Relaxed structures from a DFT study of these cases:
- an O vacancy near the interface of amorphous Al2O3 on amorphous InGaZn4O7
- an O vacancy with added 2 H near the interface of amorphous Al2O3 on amorphous InGaZn4O7

They can include metastable forms and reference structures, such as a clean host or a free molecule. Learned potentials proposed many of the starting structures, and made any amorphous part.

A periodic cell (Al52Ga11H2In11O154Zn44, charge +1, net moment 1 μB), relaxed in r2SCAN:
274
Lattice="11 0 0 0 11 0 0 0 25.5228" pbc="T T T"
Al 3.624 1.347 0.022
Zn 3.531 4.365 0.045
Zn 0.562 1.339 0.203
O 5.491 3.883 0.167
O 8.565 7.731 0.162
Al 10.683 4.554 0.345
Zn 2.217 6.996 0.441
Zn 5.096 8.624 0.404
Ga 6.644 0.483 0.531
Zn 10.509 7.879 0.455
O 7.015 9.714 0.576
In 7.566 5.799 0.692
O 3.214 8.855 0.797
Zn 8.607 2.299 1.427
O 2.983 5.58 1.423
O 6.008 7.185 1.433
O 3.932 1.871 1.681
O 10.418 1.547 1.803
O 6.862 1.357 2.127
O 7.74 3.972 2.056
O 10.853 4.44 2.131
O 0.894 7.582 2.085
In 7.75 8.434 2.125
In 5.688 3.184 2.273
Zn 4.454 6.499 2.379
O 8.688 6.573 2.546
Zn 1.353 5.652 2.588
Zn 2.382 8.892 2.639
Zn 10.697 10.877 2.74
O 9.555 9.33 2.941
Ga 3.063 0.956 3.05
O 1.674 10.68 2.999
Zn 0.322 2.745 3.172
O 4.85 4.857 3.313
Zn 10.502 7.661 3.514
In 8.936 4.793 3.632
O 3.811 7.904 3.616
O 6.972 9.601 3.636
O 2.148 2.403 3.822
O 4.396 10.973 3.839
Zn 6.313 0.63 3.87
O 5.477 2.502 4.386
Zn 5.288 8.96 4.418
O 1.947 5.457 4.451
Ga 8.666 10.02 4.59
O 10.179 3.339 4.704
In 3.421 3.825 4.679
O 10.302 0.165 4.75
Zn 5.751 5.733 4.793
O 0.954 8.411 4.828
O 9.95 6.33 5.015
Zn 1.089 10.37 5.049
Zn 2.61 7.284 5.056
O 7.695 0.449 5.347
O 7.569 5.005 5.273
O 6.359 7.377 5.508
Zn 4.308 0.484 5.732
In 0.36 4.817 5.741
O 8.915 8.667 5.826
Zn 9.429 1.589 5.862
Ga 8.139 6.873 5.871
O 4.659 4.672 6.086
O 2.433 0.197 6.19
In 6.45 3.249 6.164
O 5.158 9.755 6.209
O 1.839 3.562 6.644
In 10.781 7.996 6.556
O 3.256 7.747 6.814
Zn 6.711 10.79 6.923
Zn 1.503 1.645 6.954
O 5.421 1.457 7.061
O 8.19 2.454 7.138
Zn 5.281 8.085 7.137
O 0.583 6.188 7.405
Zn 2.764 9.596 7.446
O 10.707 1.461 7.576
O 0.779 9.402 7.64
O 8.693 6.861 7.711
Zn 4.668 5.106 7.961
O 6.229 4.024 8.236
Zn 2.33 6.821 8.204
Zn 4.207 1.189 8.546
Zn 9.69 2.868 8.469
Ga 1.943 3.833 8.496
O 5.582 6.78 8.497
O 6.894 9.784 8.55
Zn 0.038 10.851 8.64
Zn 6.932 2.264 8.712
Zn 7.277 5.659 8.728
Zn 10.242 5.736 8.843
O 2.571 2.149 8.927
O 3.848 10.312 8.92
O 3.091 5.131 9.096
In 8.397 8.478 9.114
O 8.773 4.505 9.238
O 0.368 4.014 9.407
O 9.537 10.117 9.777
O 2.392 7.749 9.851
O 5.639 1.41 9.951
O 8.548 2.051 10.063
Zn 5.728 10.282 10.086
O 10.37 7.095 10.24
O 1.165 0.008 10.271
Zn 5.53 7.337 10.34
O 7.518 7.108 10.434
In 2.853 9.648 10.679
Ga 8.539 0.367 10.79
Ga 8.35 3.746 10.897
Ga 1.025 7.312 10.95
In 2.13 1.748 10.977
Zn 3.465 5.13 11.075
O 4.79 8.903 11.234
Ga 5.388 2.463 11.409
O 6.6 3.864 11.421
Zn 0.32 4.416 11.352
Zn 10.832 10.04 11.41
O 7.094 10.575 11.511
O 3.715 3.238 11.629
Zn 8.953 6.852 11.755
O 3.397 0.345 11.891
O 9.49 4.849 11.853
O 1.667 5.798 11.939
O 4.872 6.198 11.864
O 1.151 8.794 12.038
O 9.709 0.368 12.227
O 0.677 2.684 12.165
Zn 6.253 5.246 12.78
O 9.329 8.479 12.781
Zn 4.774 7.907 12.927
Zn 7.733 9.496 12.936
Ga 10.185 1.914 13.104
O 5.572 1.625 13.193
O 8.438 2.618 13.151
Al 4.014 0.602 13.483
O 7.815 6.063 13.668
Al 2.016 6.158 13.709
Zn 10.994 8.557 13.713
Zn 9.08 4.661 13.784
O 3.094 7.557 13.876
Zn 4.268 3.408 13.998
Ga 7.216 1.623 14.067
Zn 1.504 2.767 14.14
H 5.697 4.37 14.116
O 6.379 8.411 14.088
O 3.174 1.819 14.344
O 2.623 4.573 14.271
O 0.196 1.266 14.435
O 10.587 3.81 14.426
O 0.478 6.772 14.369
O 4.205 10.051 14.381
O 7.251 10.758 14.6
O 1.24 9.666 14.82
Al 7.554 7.298 14.947
Al 2.84 8.944 14.934
Al 5.779 9.807 15.255
Al 0.376 0.019 15.58
O 7.802 1.835 15.872
O 8.951 7.848 15.885
O 9.728 10.418 16.016
Al 8.145 0.138 16.138
O 4.824 3.292 16.108
Al 10.771 3.851 16.139
Al 2.824 4.559 16.127
O 4.263 5.668 16.087
Al 0.321 6.718 16.131
Al 5.848 4.865 16.223
O 6.662 6.461 16.19
O 1.494 3.31 16.302
O 5.378 0.201 16.55
O 1.874 6.023 16.478
O 10.155 5.489 16.637
O 3.155 8.456 16.603
O 6.333 8.944 16.695
O 7.456 4.251 16.904
Al 9.725 8.934 16.999
O 0.945 0.589 17.061
Al 4.926 1.822 17.087
O 0.346 8.228 17.102
O 9.862 2.948 17.268
Al 3.465 6.697 17.321
Al 8 2.619 17.518
Al 1.666 2.037 17.562
Al 8.637 5.4 17.589
Al 6.397 7.468 17.778
O 7.717 10.921 17.827
O 3.362 1.59 17.925
Al 1.901 8.709 17.919
Al 6.047 10.242 18.014
H 4.059 4.141 18.102
O 3.151 4.452 18.079
O 6.218 2.416 18.216
O 5.021 6.463 18.378
O 7.777 6.619 18.55
O 2.523 7.271 18.691
O 9.512 9.426 18.695
O 2.262 10.117 18.857
O 1.109 2.896 19.005
O 8.799 1.883 19.062
Al 10.206 3.062 19.13
O 9.15 4.57 19.128
O 5.872 8.786 19.055
Al 8.956 0.124 19.275
Al 3.376 0.423 19.288
O 5.139 0.18 19.361
Al 5.842 3.06 19.791
Al 2.489 4.083 19.795
O 1.104 5.337 20.037
O 6.465 4.694 20.063
Al 5.19 5.924 20.067
O 0.766 8.452 20.1
Al 10.034 8.504 20.081
O 4.028 3.017 20.186
Al 8.169 5.644 20.177
O 10.692 0.283 20.281
Al 2.021 6.979 20.351
Al 1.207 10.19 20.445
O 9.366 6.986 20.471
O 3.579 5.527 20.634
Al 5.012 8.626 20.595
O 7.792 10.763 20.589
O 2.484 0.449 20.824
Al 6.159 0.302 20.928
O 10.475 3.068 20.962
O 3.302 8.324 21.014
O 6.043 2.044 21.208
O 5.855 7.141 21.173
Al 0.456 4.463 21.412
Al 10.743 1.465 21.682
O 9.567 9.179 21.661
O 5.308 9.952 21.678
Al 4.415 2.559 21.911
O 2.108 3.816 21.897
O 8.353 5.564 22.03
O 1.824 6.638 22.141
Al 9.045 7.304 22.205
Al 8.443 10.463 22.262
O 0.975 10.069 22.375
O 9.245 1.125 22.543
Al 3.282 5.32 22.504
Al 2.374 0.313 22.615
O 4.022 1.1 22.791
O 4.715 4.061 22.82
Al 2.982 8.05 22.782
O 1.095 1.636 22.903
O 6.855 0.285 23.002
O 10.738 4.848 22.976
O 7.634 7.961 22.984
O 4.221 6.794 23.149
Al 5.987 7.204 23.09
O 10.45 7.49 23.291
O 7.534 3.371 23.401
Al 8.912 4.597 23.366
Al 10.646 9.301 23.403
Al 5.085 10.514 23.42
O 3.273 9.818 23.502
Al 7.898 1.652 23.562
Al 1.64 3.254 23.727
Al 0.825 6.346 23.683
O 8.993 9.932 23.918
Al 6.033 4.216 24.027
O 2.259 5.039 24.033
O 5.754 8.832 24.109
O 6.565 5.87 24.199
O 1.958 7.832 24.253
Al 7.713 8.877 24.566
O 3.039 2.722 24.694
Al 2.133 9.559 25.026
O 5.051 0.384 25.1
O 0.404 3.154 25.073
O 9.066 4.712 25.141
O 0.316 9.511 25.11
O 8.005 1.465 25.283
O 2.174 0.328 25.44
O 0.349 6.122 25.437

A periodic cell (Al52Ga11H2In11O154Zn44), relaxed in r2SCAN:
274
Lattice="11 0 0 0 11 0 0 0 25.5228" pbc="T T T"
Zn 3.599 4.431 0.042
Al 3.651 1.376 0.054
Zn 0.585 1.364 0.217
O 5.564 3.953 0.165
O 8.568 7.743 0.154
Al 10.71 4.593 0.355
Zn 2.246 7.011 0.42
Zn 10.524 7.915 0.43
Zn 5.106 8.643 0.383
Ga 6.674 0.511 0.521
O 7.03 9.741 0.579
In 7.566 5.81 0.652
O 3.23 8.87 0.806
Zn 8.632 2.331 1.426
O 3.001 5.615 1.445
O 6.022 7.197 1.425
O 3.97 1.903 1.71
O 10.433 1.579 1.825
O 6.891 1.389 2.121
O 7.767 4.008 2.068
O 10.862 4.488 2.144
O 0.886 7.621 2.079
In 7.754 8.451 2.114
In 5.709 3.217 2.28
Zn 4.468 6.536 2.392
Zn 1.357 5.715 2.589
O 8.728 6.619 2.564
Zn 2.368 8.92 2.651
Zn 10.731 10.907 2.783
O 9.542 9.381 2.924
O 1.677 10.703 3.013
Ga 3.051 0.972 3.051
Zn 0.327 2.795 3.174
O 4.873 4.893 3.33
Zn 10.476 7.693 3.515
O 3.793 7.916 3.633
O 6.944 9.589 3.634
In 8.935 4.843 3.655
Zn 6.312 0.632 3.838
O 2.159 2.453 3.799
O 4.408 10.993 3.804
O 5.489 2.521 4.379
Zn 5.262 8.972 4.445
O 1.937 5.484 4.452
Ga 8.644 10.029 4.574
O 10.181 3.377 4.705
In 3.411 3.871 4.662
O 10.272 0.181 4.764
O 0.91 8.375 4.825
Zn 5.72 5.777 4.85
O 9.95 6.309 5.056
Zn 2.595 7.315 5.088
Zn 0.988 10.323 5.242
O 7.662 0.441 5.339
O 7.551 5.046 5.288
O 6.335 7.412 5.572
Zn 4.314 0.566 5.676
In 0.358 4.852 5.761
O 8.917 8.643 5.752
Zn 9.419 1.601 5.872
Ga 8.105 6.895 5.942
O 2.451 0.285 6.128
O 4.63 4.673 6.095
In 6.443 3.261 6.167
O 5.038 9.782 6.207
In 10.726 7.953 6.592
O 1.809 3.632 6.653
O 3.244 7.749 6.846
Zn 6.656 10.792 6.9
O 5.411 1.468 7.035
Zn 1.537 1.691 6.98
O 8.18 2.458 7.128
Zn 5.374 8.182 7.256
O 0.769 9.553 7.346
Zn 2.853 9.643 7.338
O 10.707 1.523 7.529
O 0.545 6.192 7.473
O 8.725 6.943 7.76
Zn 4.654 5.104 7.988
O 6.231 4.032 8.2
Zn 2.332 6.85 8.252
O 6.787 9.576 8.394
Zn 9.693 2.874 8.489
Ga 1.935 3.875 8.522
O 5.565 6.76 8.515
Zn 0.017 10.86 8.527
Zn 4.212 1.214 8.551
Zn 6.933 2.293 8.735
O 2.53 2.139 8.798
Zn 7.271 5.654 8.804
O 3.831 10.317 8.894
Zn 10.214 5.761 8.965
O 3.074 5.179 9.106
O 8.772 4.473 9.243
In 8.341 8.51 9.33
O 0.376 4.02 9.463
O 9.593 10.153 9.686
O 5.677 1.317 9.898
O 2.132 7.833 9.853
Zn 5.702 10.223 10
O 1.171 0.015 10.121
O 8.552 2.006 10.053
O 10.219 7.094 10.405
Zn 5.496 7.239 10.386
O 7.473 7.004 10.459
In 2.832 9.632 10.645
Ga 8.575 0.337 10.79
In 2.074 1.745 10.903
Ga 8.313 3.692 10.925
Ga 0.903 7.3 11.079
Zn 3.426 5.062 11.184
O 4.745 8.881 11.2
O 7.325 10.083 11.167
O 3.642 3.126 11.298
O 6.537 3.842 11.257
Ga 5.366 2.41 11.392
Zn 10.947 10.243 11.4
Zn 0.303 4.379 11.461
O 9.457 4.746 11.896
O 4.836 6.162 11.872
Zn 8.753 6.71 11.933
O 3.114 0.252 11.964
O 1.629 5.791 11.994
O 0.945 8.811 12.12
O 0.659 2.619 12.188
O 9.668 0.34 12.282
O 5.65 1.174 12.782
Zn 5.997 4.931 12.95
Zn 4.785 7.858 12.918
Zn 7.571 9.566 12.979
O 8.306 2.507 13.133
Ga 10.131 1.934 13.254
O 8.907 8.196 13.345
Al 4.064 0.54 13.387
O 7.665 5.897 13.613
Zn 10.791 8.53 13.736
Zn 8.834 4.437 13.808
Al 1.92 6.093 13.859
O 3.095 7.466 13.92
Zn 1.691 2.612 14.079
Zn 4.546 3.49 14.108
O 6.298 8.382 14.12
Ga 6.986 1.714 14.192
O 3.445 1.847 14.339
O 2.603 4.486 14.252
O 0.303 6.718 14.259
O 0.334 1.153 14.366
O 10.398 3.612 14.414
O 4.169 10.012 14.362
O 7.19 10.769 14.618
Al 7.744 7.305 14.772
O 1.181 9.55 14.843
Al 2.814 8.912 14.917
H 5.827 2.141 15.142
H 4.178 6.473 15.09
Al 5.747 9.795 15.274
Al 0.356 10.94 15.568
O 8.114 1.786 15.901
O 4.279 5.915 15.881
Al 0.164 6.749 16.041
O 9.158 7.635 15.983
O 9.71 10.297 15.978
Al 8.152 0.087 16.134
Al 10.767 3.759 16.096
Al 2.824 4.478 16.111
O 1.844 6.09 16.145
O 6.786 6.516 16.122
O 1.489 3.228 16.229
O 4.626 3.587 16.274
O 5.304 0.157 16.586
Al 5.837 5.047 16.557
O 10.217 5.379 16.626
O 3.187 8.441 16.58
O 6.514 9.01 16.684
Al 4.899 1.895 16.932
O 7.473 4.259 16.99
Al 9.771 8.884 17.049
O 0.905 0.527 17.057
O 0.392 8.193 17.157
O 9.94 2.92 17.332
Al 3.33 6.565 17.346
Al 1.639 1.989 17.519
Al 8.051 2.578 17.506
Al 8.702 5.413 17.578
Al 6.484 7.498 17.689
O 3.354 1.595 17.854
O 3.052 4.805 17.89
Al 1.96 8.741 17.867
O 7.72 10.958 17.858
Al 6.044 10.266 18.008
O 6.206 2.382 18.119
O 5.184 6.245 18.155
O 7.825 6.644 18.538
O 2.582 7.335 18.708
O 9.525 9.452 18.713
O 2.281 10.132 18.85
O 1.175 2.943 18.939
O 5.751 8.725 18.959
O 8.804 1.929 19.122
Al 10.247 3.096 19.135
O 9.244 4.628 19.146
Al 3.393 0.459 19.24
Al 8.949 0.16 19.275
O 5.138 0.153 19.381
Al 2.55 4.207 19.454
Al 5.808 3.076 19.678
O 6.517 4.683 20.03
Al 5.252 5.918 19.969
O 3.999 3.117 20.064
O 1.187 5.335 20.058
Al 10.066 8.547 20.101
Al 8.216 5.663 20.163
O 0.792 8.458 20.151
O 10.72 0.286 20.282
Al 2.069 7.003 20.363
Al 1.246 10.201 20.431
O 9.359 7.047 20.475
O 3.634 5.613 20.585
Al 5.006 8.659 20.569
O 7.787 10.781 20.599
O 2.5 0.494 20.797
Al 6.148 0.353 20.924
O 10.587 3.054 20.959
O 3.304 8.389 21.03
O 5.963 2.09 21.135
O 5.876 7.162 21.105
Al 0.625 4.397 21.42
Al 10.787 1.453 21.691
O 9.602 9.222 21.686
O 5.344 9.963 21.683
Al 4.309 2.654 21.822
O 2.246 3.789 22.029
O 8.413 5.579 22.033
O 1.875 6.645 22.151
Al 9.073 7.32 22.205
Al 8.447 10.488 22.26
O 1.007 10.108 22.376
O 9.273 1.142 22.543
Al 3.338 5.356 22.488
Al 2.402 0.357 22.592
O 4.027 1.167 22.762
O 4.761 4.107 22.789
Al 3.008 8.095 22.786
O 1.116 1.652 22.95
O 6.862 0.346 22.995
O 10.832 4.832 22.965
Al 6.014 7.237 23.042
O 7.654 7.992 22.96
O 4.258 6.85 23.134
Al 8.998 4.597 23.341
O 10.479 7.508 23.293
O 7.589 3.4 23.388
Al 10.659 9.335 23.383
Al 5.1 10.572 23.406
O 3.298 9.874 23.518
Al 7.929 1.682 23.557
Al 0.866 6.365 23.675
Al 1.699 3.291 23.776
O 8.993 9.958 23.925
Al 6.076 4.246 23.982
O 2.328 5.109 24.083
O 5.787 8.871 24.105
O 6.582 5.908 24.171
O 1.98 7.88 24.249
Al 7.716 8.896 24.556
O 3.087 2.764 24.747
Al 2.151 9.599 25.033
O 5.076 0.429 25.099
O 0.452 3.189 25.116
O 9.103 4.737 25.127
O 0.33 9.553 25.098
O 8.035 1.498 25.282
O 0.371 6.157 25.434
O 2.203 0.354 25.513

A periodic cell (Al52Ga11H2In11O154Zn44), relaxed in r2SCAN:
274
Lattice="11 0 0 0 11 0 0 0 25.5228" pbc="T T T"
Al 3.617 1.358 0.056
Zn 3.555 4.394 0.055
Zn 0.551 1.335 0.222
O 5.51 3.893 0.184
O 8.558 7.754 0.18
Al 10.68 4.578 0.358
Zn 2.24 6.974 0.392
Zn 5.081 8.635 0.386
Ga 6.641 0.503 0.517
Zn 10.512 7.905 0.456
O 7.001 9.733 0.587
In 7.557 5.812 0.68
O 3.201 8.845 0.798
Zn 8.614 2.308 1.44
O 2.986 5.6 1.45
O 5.998 7.196 1.435
O 3.941 1.882 1.714
O 10.418 1.556 1.847
O 6.862 1.37 2.126
O 7.745 3.976 2.088
O 10.846 4.471 2.148
O 0.86 7.601 2.098
In 7.739 8.447 2.129
In 5.682 3.191 2.296
Zn 4.459 6.509 2.399
Zn 1.345 5.7 2.591
O 8.672 6.588 2.568
Zn 2.354 8.896 2.641
Zn 10.728 10.892 2.815
O 9.534 9.362 2.953
O 1.671 10.677 3.035
Ga 3.04 0.951 3.063
Zn 0.329 2.78 3.178
O 4.868 4.872 3.353
Zn 10.48 7.687 3.554
O 3.781 7.898 3.628
In 8.926 4.819 3.663
O 6.94 9.568 3.665
Zn 6.316 0.595 3.834
O 2.156 2.435 3.815
O 4.408 10.97 3.796
O 5.446 2.484 4.427
Zn 5.23 8.968 4.443
O 1.943 5.462 4.453
Ga 8.652 10.012 4.602
O 10.191 3.363 4.719
In 3.416 3.846 4.7
O 10.286 0.16 4.799
Zn 5.734 5.754 4.865
O 0.914 8.361 4.859
O 9.94 6.294 5.047
Zn 2.595 7.296 5.09
O 7.667 0.438 5.338
O 7.555 5.005 5.311
Zn 1.016 10.311 5.272
O 6.36 7.391 5.581
Zn 4.345 0.601 5.663
In 0.368 4.837 5.759
O 8.934 8.634 5.787
Zn 9.444 1.592 5.895
Ga 8.131 6.871 5.953
O 2.49 0.286 6.138
O 4.659 4.649 6.128
In 6.456 3.239 6.207
O 4.998 9.774 6.206
In 10.744 7.962 6.64
O 1.847 3.614 6.652
O 3.29 7.71 6.833
Zn 6.651 10.767 6.877
Zn 1.567 1.677 6.989
O 5.447 1.446 7.081
O 8.205 2.442 7.153
Zn 5.411 8.148 7.25
Zn 2.943 9.625 7.323
O 0.581 6.174 7.444
O 0.831 9.545 7.377
O 10.746 1.525 7.545
O 8.748 6.91 7.769
Zn 4.689 5.097 8.015
Zn 2.368 6.813 8.231
O 6.247 3.998 8.27
O 6.75 9.509 8.323
Zn 9.724 2.848 8.534
Ga 1.974 3.855 8.519
Zn 4.265 1.189 8.59
O 5.599 6.739 8.553
Zn 0.067 10.866 8.553
O 2.597 2.136 8.843
Zn 6.998 2.281 8.783
Zn 7.312 5.627 8.832
Zn 10.238 5.738 8.947
O 3.876 10.3 8.926
O 3.111 5.136 9.138
O 8.799 4.442 9.299
In 8.304 8.521 9.327
O 0.404 4.005 9.432
O 9.553 10.181 9.616
O 2.339 7.734 9.86
O 5.728 1.307 9.992
Zn 5.673 10.13 9.963
O 8.578 2.003 10.1
O 1.204 10.985 10.166
O 10.416 7.131 10.284
Zn 5.545 7.229 10.423
O 7.537 6.939 10.464
In 2.85 9.608 10.684
Ga 8.47 0.313 10.862
In 2.146 1.705 10.918
Ga 8.408 3.679 11.024
O 7.338 9.865 11.021
Ga 1.066 7.26 11.071
Zn 3.432 5.095 11.219
O 4.761 8.819 11.25
Zn 10.814 9.944 11.213
Ga 5.382 2.422 11.415
O 3.694 3.166 11.443
Zn 0.384 4.412 11.408
O 6.626 3.801 11.477
O 9.561 4.883 11.836
Zn 8.994 6.833 11.821
O 3.418 0.317 11.857
O 4.912 6.109 11.938
O 1.686 5.764 12.047
O 1.175 8.846 12.002
O 0.71 2.633 12.114
O 9.798 0.281 12.15
H 7.409 0.868 12.265
O 9.333 8.54 12.694
Zn 6.312 5.184 12.873
Zn 7.637 9.392 12.897
Ga 10.245 1.822 12.989
Zn 4.701 7.813 12.974
O 8.636 2.772 13.139
O 5.449 1.725 13.259
Al 3.946 0.563 13.488
O 7.9 6.061 13.676
Zn 10.987 8.694 13.651
Ga 7.314 1.546 13.787
Zn 9.239 4.691 13.798
O 3.011 7.544 13.877
Al 1.947 6.096 14.015
Zn 1.496 2.824 14.149
Zn 4.315 3.254 14.107
O 6.355 8.336 14.085
O 2.784 4.484 14.22
O 0.31 6.887 14.227
H 5.845 4.37 14.266
O 4.2 10.007 14.346
O 3.055 1.704 14.374
O 10.867 4.101 14.444
O 0.088 1.38 14.491
O 7.216 10.676 14.541
O 1.253 9.752 14.777
Al 2.816 8.934 14.931
Al 7.58 7.275 14.957
Al 5.754 9.777 15.242
Al 0.356 0.072 15.557
O 7.807 1.822 15.72
O 8.996 7.857 15.856
Al 8.117 0.138 16.042
O 4.307 5.752 16.036
O 1.774 5.988 16.001
Al 0.173 6.793 15.987
O 9.714 10.43 15.964
O 4.725 3.307 16.109
Al 2.936 4.513 16.135
Al 10.89 3.971 16.165
Al 5.848 4.869 16.164
O 6.737 6.446 16.233
O 1.562 3.29 16.295
O 5.359 0.199 16.521
O 3.159 8.439 16.581
O 10.137 5.549 16.684
O 6.314 8.932 16.689
O 7.434 4.221 16.882
O 0.346 8.252 17.037
Al 9.732 8.972 16.974
O 0.898 0.571 17.076
Al 4.897 1.827 17.076
O 9.882 3.019 17.189
Al 8.024 2.589 17.399
Al 3.501 6.526 17.444
Al 1.655 2.017 17.521
Al 8.599 5.38 17.58
Al 6.417 7.485 17.797
Al 1.915 8.689 17.83
O 7.721 10.931 17.756
O 3.334 1.563 17.908
O 3.093 4.744 17.944
Al 6.051 10.254 17.977
O 6.221 2.384 18.172
O 5.03 6.562 18.448
O 7.773 6.605 18.57
O 2.414 7.234 18.641
O 9.503 9.425 18.68
O 2.228 10.068 18.843
O 1.115 2.943 18.928
O 8.849 1.873 18.957
Al 10.215 3.081 19.074
O 9.144 4.561 19.128
O 5.964 8.831 19.082
Al 8.95 0.13 19.227
Al 3.337 0.385 19.247
O 5.099 0.165 19.317
Al 2.518 4.195 19.497
Al 5.765 3.097 19.705
O 3.96 3.101 20.101
O 6.452 4.697 20.06
O 1.129 5.306 20.07
Al 5.189 5.933 20.092
Al 10.01 8.504 20.079
Al 8.168 5.631 20.173
O 0.736 8.425 20.162
O 10.679 0.257 20.276
Al 2.013 6.975 20.346
Al 1.19 10.162 20.428
O 9.338 6.992 20.478
O 3.566 5.578 20.642
Al 5.038 8.644 20.583
O 7.775 10.834 20.563
O 2.457 0.441 20.796
Al 6.117 0.348 20.857
O 10.523 3.031 20.926
O 3.312 8.342 20.993
O 5.934 2.074 21.14
O 5.858 7.159 21.198
Al 0.554 4.368 21.42
Al 10.745 1.44 21.672
O 9.519 9.19 21.656
O 5.308 9.994 21.661
Al 4.288 2.63 21.843
O 2.174 3.775 22.042
O 8.357 5.555 22.042
O 1.829 6.647 22.151
Al 9.027 7.302 22.205
Al 8.415 10.497 22.238
O 0.959 10.074 22.372
O 9.24 1.142 22.539
Al 3.277 5.334 22.515
Al 2.357 0.328 22.589
O 3.978 1.151 22.77
O 4.715 4.084 22.817
Al 2.974 8.073 22.765
O 1.071 1.624 22.936
O 6.844 0.326 23.011
O 10.775 4.813 22.968
O 7.63 7.941 23.02
Al 5.973 7.219 23.098
O 4.21 6.826 23.168
O 10.437 7.496 23.288
O 7.545 3.38 23.412
Al 8.946 4.585 23.356
Al 10.622 9.314 23.388
Al 5.074 10.572 23.394
O 3.261 9.853 23.5
Al 7.903 1.664 23.57
Al 0.818 6.357 23.672
Al 1.642 3.265 23.775
O 8.968 9.953 23.907
Al 6.031 4.218 24.016
O 2.273 5.09 24.096
O 5.75 8.871 24.103
O 6.532 5.88 24.223
O 1.941 7.867 24.243
Al 7.702 8.894 24.566
O 3.026 2.74 24.755
Al 2.121 9.575 25.026
O 5.046 0.422 25.094
O 0.397 3.16 25.116
O 9.068 4.729 25.141
O 0.298 9.54 25.102
O 8.021 1.479 25.295
O 0.339 6.146 25.439
O 2.174 0.328 25.515
